Relaxed surfaces of HfY8N8F2 (C2/m)

Miller indices refer to the conventional cell with roughly a = 6.0 Å, b = 10.3 Å, c = 26.1 Å, beta = 94.4°. A slab's termination, or an adsorbate's site, needn't be the most stable one. Unless it was free, the lattice is the bulk crystal's, which may come from another functional.

A (001) slab (6 F, 3 Hf, 24 N and 24 Y atoms), relaxed in r2SCAN+rVV10:
57
Lattice="5.9447 0 0 -2.9724 5.1483 0 0 0 39.7069" pbc="T T F"
F 2.969 1.712 7.608
F -0.002 3.427 7.608
F 2.97 5.143 7.608
Y 0.988 1.712 8.839
Y 3.96 3.428 8.838
Y 0.989 5.143 8.838
N 4.951 1.712 10.054
N 1.979 3.427 10.06
N -0.993 5.144 10.054
Y 2.97 1.713 11.601
Y -0.002 3.428 11.601
Y 2.97 5.144 11.601
N 1.036 1.794 12.994
N 3.868 3.429 12.993
N 1.036 5.064 12.993
Y 4.952 1.713 14.326
Hf 1.98 3.429 14.333
Y -0.993 5.145 14.326
N 2.921 1.801 15.658
N 0.099 3.43 15.658
N 2.921 5.06 15.66
Y 0.989 1.714 17.088
Y 3.956 3.434 17.088
Y 0.997 5.143 17.088
N 1.882 0 18.526
N -0.941 1.63 18.526
N 2.031 3.518 18.528
Hf 0 0 19.853
Y 2.972 1.716 19.853
Y 0 3.432 19.853
N 4.063 0 21.181
N 0.941 1.63 21.179
N -2.031 3.519 21.181
Y 1.976 0.005 22.619
Y -0.983 1.714 22.619
Y 1.983 3.434 22.619
N 0.051 0.089 24.047
N 2.873 1.719 24.049
N 0.052 3.348 24.049
Y 3.965 0.003 25.381
Hf 0.993 1.719 25.374
Y -1.98 3.435 25.381
N 1.937 0.084 26.714
N -0.896 1.719 26.714
N 1.937 3.354 26.713
Y 0.002 0.004 28.106
Y 2.974 1.72 28.106
Y 0.003 3.436 28.106
N 0.994 1.721 29.647
N 3.965 0.005 29.652
N -1.979 3.436 29.652
Y 1.984 0.005 30.869
Y -0.988 1.72 30.869
Y 1.984 3.436 30.868
F 0.003 0.005 32.099
F 2.975 1.721 32.098
F 0.003 3.437 32.098

A (13-7) slab (30 F, 15 Hf, 120 N and 120 Y atoms), relaxed in r2SCAN+rVV10 with the first 57 atoms held:
285
Lattice="10.2965 0 0 3.4441 32.7013 0 0 0 25.5935" pbc="T T F"
N 5.153 19.201 12.378
N 8.584 19.202 12.38
N 12.017 19.197 12.382
Y 3.437 20.767 12.431
Y 6.869 20.768 12.431
Y 10.302 20.768 12.43
N 1.718 12.284 12.54
N 5.232 15.636 12.545
N 8.502 15.634 12.545
Y 3.437 17.371 12.528
Y 6.869 17.371 12.528
Y 10.3 17.371 12.528
F 5.154 22.32 12.494
F 8.586 22.321 12.495
F 12.019 22.32 12.494
Y 3.436 14.004 12.601
Hf 6.868 13.999 12.606
Y 10.3 14.005 12.602
N 5.148 5.491 12.734
N 1.63 8.832 12.742
N 8.667 8.832 12.741
Y 3.434 10.608 12.698
Y 6.862 10.611 12.703
Y 10.302 10.603 12.693
N 5.235 12.372 12.661
N 8.496 12.375 12.66
N 1.718 15.721 12.656
Y 3.432 7.207 12.797
Y 6.864 7.207 12.797
Hf 10.296 7.207 12.797
N 1.801 2.039 12.934
N 5.061 2.042 12.933
Y 3.435 3.803 12.89
Y 6.862 3.806 12.895
Y 10.291 3.811 12.901
N 1.63 5.582 12.852
N 8.666 5.582 12.852
N 5.148 8.923 12.86
N 12.022 31.395 12.937
Hf 3.428 0.415 12.988
Y 6.861 0.41 12.992
Y 10.293 0.41 12.992
N 5.239 31.481 13.048
N 8.509 31.48 13.049
N 8.578 2.13 13.053
F 5.154 24.795 13.099
F 8.586 24.795 13.099
F 12.018 24.796 13.1
Y 3.44 29.745 13.066
Y 6.872 29.745 13.065
Y 10.304 29.745 13.066
Y 3.439 26.348 13.163
Y 6.872 26.347 13.162
Y 10.304 26.349 13.162
N 5.156 27.914 13.214
N 8.587 27.915 13.215
N 12.02 27.918 13.212
F 5.155 21.557 7.635
F 8.587 21.558 7.632
F 12.02 21.556 7.637
N 1.718 15.465 7.74
N 5.145 15.473 7.743
N 8.588 15.473 7.745
Y 3.432 16.98 7.688
Y 6.867 16.972 7.682
Y 10.302 16.98 7.689
F 5.153 18.56 7.657
F 8.581 18.56 7.657
F 12.015 18.566 7.656
Y 3.458 10.386 7.946
Y 10.272 10.378 7.942
N 5.244 11.998 7.91
N 8.485 11.996 7.911
Y 3.431 13.705 7.856
Y 6.866 13.676 7.859
Y 10.3 13.703 7.854
Y 3.434 7.019 8.046
Y 6.853 7.068 8.044
N 1.72 8.687 7.974
N 5.252 8.803 8.026
N 8.462 8.815 8.02
N 1.717 12.098 8.022
Y 3.404 3.637 8.128
Y 6.89 3.654 8.129
N 1.61 5.247 8.109
N 8.695 5.235 8.106
Y 10.307 6.98 8.05
Hf 6.866 10.393 8.139
Y 3.44 0.211 8.243
Y 6.869 0.256 8.24
Y 10.28 0.304 8.237
N 5.15 1.919 8.17
N 1.604 2.043 8.213
N 8.676 2.034 8.218
N 5.146 5.356 8.216
Hf 10.294 3.657 8.325
Y 3.469 29.581 8.338
Y 10.279 29.572 8.342
N 5.284 31.148 8.295
N 8.476 31.162 8.299
Y 3.44 22.774 8.372
Y 6.871 22.787 8.357
Y 10.303 22.773 8.372
Y 3.441 26.226 8.432
Y 10.306 26.223 8.433
Y 6.873 26.272 8.423
N 12.022 27.805 8.35
N 5.244 27.921 8.393
N 8.505 27.917 8.394
N 12.021 31.279 8.404
N 5.149 24.336 8.523
N 8.595 24.336 8.523
N 12.02 24.347 8.522
Hf 6.871 29.594 8.528
N 6.867 17.344 9.946
F 3.438 20.55 9.867
F 6.869 20.544 9.871
F 10.299 20.55 9.866
N 3.434 17.351 9.953
N 10.301 17.35 9.953
Y 5.153 18.921 10.003
Y 8.583 18.921 10.003
Y 12.016 18.923 10.004
N 6.864 10.481 10.205
N 3.362 13.81 10.153
N 10.372 13.808 10.153
Y 1.719 15.552 10.194
Y 5.151 15.554 10.184
Y 8.583 15.553 10.184
N 3.512 7.036 10.347
N 3.354 10.563 10.276
N 10.379 10.559 10.269
Hf 1.717 12.172 10.257
Y 5.133 12.203 10.297
Y 8.6 12.201 10.295
N 6.867 13.891 10.269
N 10.294 3.711 10.394
Hf 5.15 5.407 10.434
N 6.786 7.044 10.363
Y 1.713 8.806 10.359
Y 5.132 8.787 10.398
Y 8.604 8.788 10.387
N 6.941 0.264 10.538
Y 5.144 2.032 10.546
N 3.512 3.787 10.455
N 6.784 3.794 10.459
Y 1.734 5.431 10.484
Y 8.559 5.436 10.48
N 10.294 7.119 10.463
N 10.217 0.269 10.552
Y 1.735 2.013 10.574
Y 8.563 2.011 10.586
F 3.438 22.957 10.61
F 6.871 22.956 10.599
F 10.305 22.956 10.61
N 6.873 29.638 10.596
Hf 12.025 31.318 10.629
N 3.426 0.342 10.656
N 3.361 29.716 10.652
N 10.385 29.714 10.654
Y 5.137 31.344 10.673
Y 8.608 31.343 10.678
Y 5.159 24.545 10.795
Y 8.585 24.544 10.796
Y 12.02 24.545 10.801
N 3.444 26.122 10.809
N 6.872 26.127 10.817
N 10.3 26.122 10.809
Y 5.135 27.946 10.779
Y 8.61 27.946 10.779
Y 12.021 27.963 10.759
Y 5.131 19.17 14.814
Y 8.606 19.17 14.815
Y 12.016 19.153 14.835
N 3.44 20.994 14.784
N 6.869 20.989 14.777
N 10.296 20.993 14.784
Y 5.156 22.571 14.797
Y 8.581 22.571 14.798
Y 12.017 22.57 14.793
N 6.87 14.072 14.938
Y 5.133 15.773 14.916
Y 8.604 15.771 14.921
N 3.356 17.401 14.94
N 10.379 17.399 14.942
Y 1.734 12.403 15.007
Y 5.152 12.383 15.048
Y 8.561 12.401 15.02
N 10.376 14.145 15.042
Hf 1.715 15.797 14.964
N 6.868 17.477 14.997
F 3.435 24.159 14.983
F 6.869 24.16 14.995
F 10.302 24.158 14.984
N 10.299 7.296 15.131
Y 1.737 8.979 15.114
Y 8.562 8.983 15.109
N 3.513 10.62 15.134
N 6.785 10.627 15.139
N 3.355 14.15 15.056
Y 1.693 5.626 15.207
Y 5.164 5.627 15.195
Y 8.583 5.609 15.234
N 3.51 7.37 15.231
N 6.785 7.378 15.247
Hf 5.146 9.007 15.16
N 10.299 10.703 15.2
N 3.43 0.523 15.325
Y 1.696 2.213 15.298
Y 5.163 2.211 15.296
Hf 8.58 2.242 15.336
N 6.943 3.852 15.317
N 10.214 3.855 15.324
N 6.935 0.604 15.44
N 10.221 0.606 15.441
N 3.433 3.933 15.388
Y 5.158 31.562 15.409
Y 8.589 31.562 15.409
Y 12.021 31.564 15.4
Y 5.157 28.195 15.59
Y 8.587 28.194 15.591
Y 12.021 28.192 15.59
N 3.439 29.765 15.64
N 6.873 29.772 15.647
N 10.306 29.764 15.641
F 3.442 26.566 15.727
F 6.872 26.571 15.722
F 10.303 26.566 15.727
Hf 6.87 17.522 17.066
N 5.145 22.78 17.07
N 8.592 22.779 17.071
N 12.017 22.768 17.072
N 1.719 15.836 17.189
N 5.236 19.198 17.2
N 8.496 19.195 17.2
N 12.016 19.311 17.243
Y 6.867 20.844 17.171
Y 3.435 20.893 17.161
Y 10.3 20.89 17.161
Y 3.438 24.342 17.221
Y 6.869 24.328 17.237
Y 10.301 24.341 17.222
Hf 10.299 10.758 17.268
N 5.265 15.953 17.295
N 8.456 15.967 17.299
Y 3.462 17.543 17.251
Y 10.271 17.535 17.255
N 5.15 9.058 17.377
N 1.621 12.38 17.375
N 8.693 12.371 17.38
N 5.146 12.495 17.424
Y 10.313 14.111 17.357
Y 3.427 14.158 17.353
Y 6.856 14.203 17.35
Hf 3.431 4.021 17.455
Y 3.443 7.346 17.549
Y 6.862 7.395 17.548
Y 10.286 7.435 17.543
N 1.601 9.179 17.488
N 8.686 9.167 17.484
Y 3.406 10.76 17.465
Y 6.892 10.777 17.465
N 8.58 2.316 17.571
Y 6.839 4.028 17.647
N 1.834 5.599 17.574
N 5.045 5.611 17.568
N 8.576 5.727 17.619
Y 3.43 0.738 17.735
Y 6.865 0.709 17.738
Y 10.292 0.712 17.739
N 1.812 2.418 17.683
N 5.052 2.416 17.683
Y 10.321 4.036 17.652
N 5.152 31.642 17.849
F 12.022 28.55 17.938
F 5.159 28.555 17.936
F 8.588 28.555 17.937
Y 3.439 30.135 17.905
Y 6.873 30.144 17.911
Y 10.308 30.135 17.905
N 8.595 31.642 17.85
N 12.022 31.65 17.853
F 5.153 25.558 17.961
F 8.585 25.559 17.958
F 12.017 25.56 17.957

A (103) slab (30 F, 15 Hf, 120 N and 120 Y atoms), relaxed in r2SCAN+rVV10 with the first 57 atoms held:
285
Lattice="10.2966 0 0 0 32.6886 0 0 0 25.5957" pbc="T T F"
Y 1.716 20.933 12.432
Y 5.148 20.934 12.433
Y 8.581 20.933 12.432
N 0 22.504 12.383
N 3.431 22.5 12.38
N 6.866 22.5 12.38
F 0 19.382 12.495
F 3.433 19.382 12.495
F 6.864 19.382 12.495
Y 1.716 24.33 12.528
Y 5.148 24.329 12.529
Y 8.58 24.33 12.528
N 3.513 26.063 12.547
N 6.784 26.063 12.547
N 0 29.415 12.544
Y 1.716 27.695 12.601
Hf 5.148 27.701 12.605
Y 8.581 27.695 12.601
N 3.518 0.175 12.743
N 6.778 0.175 12.743
N 0 3.515 12.734
N 0 25.979 12.659
N 3.519 29.323 12.661
N 6.778 29.323 12.661
Y 1.709 31.09 12.699
Y 5.148 31.091 12.698
Y 8.588 31.09 12.699
Y 1.716 1.801 12.798
Hf 5.148 1.801 12.798
Y 8.581 1.801 12.798
N 0 0.086 12.862
N 3.518 3.426 12.852
N 6.778 3.426 12.852
Y 1.709 5.199 12.897
Y 5.148 5.199 12.898
Y 8.588 5.199 12.897
N 3.519 6.966 12.935
N 6.778 6.966 12.935
N 0 10.31 12.937
Y 1.716 8.594 12.994
Hf 5.148 8.589 12.99
Y 8.581 8.594 12.994
N 3.513 10.227 13.049
N 6.784 10.227 13.049
N 0 6.874 13.052
Y 1.716 11.96 13.068
Y 5.148 11.96 13.067
Y 8.58 11.96 13.068
F 0 16.908 13.101
F 3.433 16.908 13.101
F 6.864 16.908 13.101
N 0 13.786 13.213
N 3.431 13.79 13.216
N 6.866 13.79 13.216
Y 1.716 15.356 13.164
Y 5.148 15.355 13.163
Y 8.581 15.356 13.164
F 0 20.148 7.631
F 3.433 20.147 7.633
F 6.864 20.147 7.633
F 0 23.134 7.658
F 3.435 23.14 7.657
F 6.862 23.14 7.657
Y 1.714 24.719 7.688
Y 5.148 24.729 7.682
Y 8.583 24.719 7.688
N 0 26.234 7.74
N 3.426 26.226 7.745
N 6.87 26.226 7.745
Y 1.714 27.994 7.856
Y 5.148 28.028 7.856
Y 8.583 27.994 7.856
N 3.526 29.701 7.91
N 6.77 29.701 7.91
Y 1.74 31.312 7.945
Y 8.556 31.312 7.945
N 3.54 0.201 8.022
N 6.757 0.201 8.022
N 0 0.324 7.972
Y 1.7 1.988 8.049
Y 5.148 1.987 8.045
Y 8.596 1.988 8.049
N 0 29.599 8.025
N 3.538 3.767 8.107
N 6.758 3.767 8.107
Y 1.745 5.362 8.13
Y 8.552 5.362 8.13
Hf 5.148 31.319 8.136
N 0 3.647 8.217
N 3.53 6.971 8.214
N 6.767 6.971 8.214
N 0 7.088 8.17
Y 5.148 8.742 8.239
Y 1.699 8.755 8.242
Y 8.598 8.755 8.242
Hf 5.148 5.352 8.32
N 3.548 10.551 8.296
N 6.749 10.551 8.296
Y 1.745 12.136 8.342
Y 8.552 12.136 8.342
N 0 10.426 8.404
N 3.515 13.789 8.393
N 6.781 13.789 8.393
N 0 13.905 8.354
Y 5.148 15.43 8.422
Y 1.716 15.484 8.435
Y 8.581 15.484 8.435
Y 1.716 18.936 8.376
Y 5.148 18.918 8.358
Y 8.58 18.936 8.376
Hf 5.148 12.099 8.524
N 0 17.362 8.524
N 3.425 17.371 8.525
N 6.872 17.371 8.525
F 1.717 21.15 9.861
F 5.148 21.157 9.871
F 8.58 21.15 9.861
N 5.148 24.357 9.947
Y 0 22.778 10.005
Y 3.433 22.78 10.003
Y 6.863 22.78 10.003
N 1.715 24.349 9.954
N 8.581 24.349 9.954
Y 0 26.147 10.196
Y 3.432 26.146 10.184
Y 6.864 26.146 10.184
N 1.644 27.89 10.154
N 8.653 27.89 10.154
N 5.148 31.224 10.202
N 5.148 27.809 10.267
Hf 0 29.525 10.259
Y 3.416 29.499 10.295
Y 6.88 29.499 10.295
N 1.634 31.135 10.275
N 8.663 31.135 10.275
Y 0 0.204 10.371
Y 3.415 0.227 10.387
Y 6.882 0.227 10.387
N 1.647 1.967 10.351
N 8.65 1.967 10.351
Hf 0 3.603 10.444
N 5.148 5.298 10.387
N 5.148 1.886 10.483
Y 3.418 3.576 10.479
Y 6.879 3.576 10.479
N 1.634 5.216 10.461
N 8.663 5.216 10.461
N 1.648 8.739 10.541
N 8.649 8.739 10.541
Y 0 6.977 10.557
Y 3.417 6.997 10.573
Y 6.879 6.997 10.573
Hf 0 10.393 10.638
N 5.148 12.065 10.593
F 1.716 18.749 10.614
F 5.148 18.748 10.601
F 8.581 18.749 10.614
N 5.148 8.656 10.676
Y 3.418 10.363 10.675
Y 6.879 10.363 10.675
N 1.636 11.992 10.655
N 8.661 11.992 10.655
Y 0 13.744 10.761
Y 3.412 13.759 10.779
Y 6.884 13.759 10.779
N 1.72 15.584 10.811
N 5.148 15.577 10.818
N 8.576 15.584 10.811
Y 0 17.161 10.804
Y 3.436 17.16 10.797
Y 6.861 17.16 10.797
Y 0 19.129 14.792
Y 3.436 19.13 14.798
Y 6.861 19.13 14.798
N 1.72 20.705 14.785
N 5.148 20.712 14.778
N 8.576 20.705 14.785
Y 0 22.546 14.835
Y 3.412 22.531 14.817
Y 6.884 22.531 14.817
N 1.636 24.298 14.941
N 8.661 24.298 14.941
Y 3.418 25.927 14.921
Y 6.879 25.927 14.921
N 5.148 27.633 14.919
F 1.716 17.541 14.982
F 5.148 17.542 14.995
F 8.581 17.541 14.982
N 5.148 24.225 15.002
Hf 0 25.897 14.958
Y 0 29.313 15.038
Y 3.417 29.292 15.022
Y 6.879 29.292 15.022
Y 3.418 0.025 15.116
Y 6.879 0.025 15.116
N 5.148 1.716 15.113
N 1.648 27.55 15.055
N 8.649 27.55 15.055
N 1.634 31.074 15.135
N 8.663 31.074 15.135
Hf 0 -0.002 15.151
N 1.647 1.634 15.245
N 8.65 1.634 15.245
Y 0 3.397 15.224
Y 3.415 3.374 15.209
Y 6.882 3.374 15.209
N 5.148 30.991 15.208
N 1.634 5.155 15.321
N 8.663 5.155 15.321
Hf 0 6.765 15.337
Y 3.416 6.791 15.301
Y 6.88 6.791 15.301
N 5.148 8.48 15.328
N 5.148 5.066 15.394
N 1.644 8.4 15.442
N 8.653 8.4 15.442
Y 0 10.143 15.4
Y 3.432 10.144 15.411
Y 6.864 10.144 15.411
N 1.715 11.941 15.642
N 5.148 11.933 15.649
N 8.581 11.941 15.642
Y 0 13.512 15.591
Y 3.433 13.51 15.592
Y 6.863 13.51 15.592
F 1.717 15.139 15.734
F 5.148 15.133 15.724
F 8.58 15.139 15.734
N 0 18.928 17.072
N 3.425 18.919 17.07
N 6.872 18.919 17.07
Hf 5.148 24.191 17.072
Y 1.716 17.354 17.22
Y 5.148 17.372 17.237
Y 8.58 17.354 17.22
Y 1.716 20.805 17.161
Y 8.581 20.805 17.161
Y 5.148 20.86 17.173
N 0 22.385 17.242
N 3.515 22.501 17.203
N 6.781 22.501 17.203
N 0 25.864 17.191
Y 1.745 24.154 17.253
Y 8.552 24.154 17.253
N 3.548 25.739 17.3
N 6.749 25.739 17.3
Hf 5.148 30.938 17.276
Y 1.699 27.535 17.353
Y 5.148 27.548 17.357
Y 8.598 27.535 17.353
N 0 29.201 17.426
N 3.53 29.319 17.382
N 6.767 29.319 17.382
N 0 32.642 17.378
Y 1.7 1.613 17.546
Y 8.596 1.613 17.546
Hf 5.148 4.971 17.46
Y 1.745 30.928 17.465
Y 8.552 30.928 17.465
N 3.538 32.522 17.489
N 6.758 32.522 17.489
Y 5.148 1.615 17.551
N 0 3.278 17.624
N 3.54 3.4 17.574
N 6.757 3.4 17.574
N 0 6.691 17.57
Y 1.74 4.978 17.65
Y 8.556 4.978 17.65
N 3.526 6.588 17.686
N 6.77 6.588 17.686
Y 1.714 8.296 17.74
Y 5.148 8.262 17.74
Y 8.583 8.296 17.74
N 0 10.056 17.856
N 3.426 10.064 17.851
N 6.87 10.064 17.851
Y 1.714 11.571 17.907
Y 5.148 11.561 17.914
Y 8.583 11.571 17.907
F 0 13.156 17.938
F 3.435 13.15 17.938
F 6.862 13.15 17.938
F 0 16.141 17.965
F 3.433 16.142 17.963
F 6.864 16.142 17.963
